Relaxed crystal structures

RbVP2O7 (P21/c), relaxed in r2SCAN+U:
{"group": "P2_1/c", "cell": {"a": 7.521, "b": 10.077, "c": 8.269, "beta": 105.78}, "sites": [["Rb", "4e", 0.184, 0.1845, 0.0495], ["V", "4e", 0.2376, 0.6002, 0.2606], ["P", "4e", 0.1354, 0.5966, 0.8323], ["P", "4e", 0.4381, 0.6338, 0.6886], ["O", "4e", 0.0005, 0.4999, 0.2751], ["O", "4e", 0.0906, 0.7376, 0.764], ["O", "4e", 0.1481, 0.589, 0.0164], ["O", "4e", 0.3221, 0.6037, 0.5119], ["O", "4e", 0.3355, 0.5578, 0.811], ["O", "4e", 0.369, 0.0742, 0.7702], ["O", "4e", 0.4504, 0.7206, 0.237]]}

VO (P2/c), relaxed in r2SCAN+U:
{"group": "P2/c", "cell": {"a": 18.45, "b": 2.923, "c": 5.212, "beta": 95.62}, "sites": [["V", "2e", 0, 0.272, 0.25], ["V", "4g", 0.1432, 0.2721, 0.2997], ["V", "4g", 0.2865, 0.2726, 0.3494], ["V", "4g", 0.4294, 0.2785, 0.3982], ["O", "2f", 0.5, 0.7766, 0.25], ["O", "4g", 0.358, 0.2275, 0.046], ["O", "4g", 0.2149, 0.2298, 0.6527], ["O", "4g", 0.0716, 0.23, 0.9467]]}
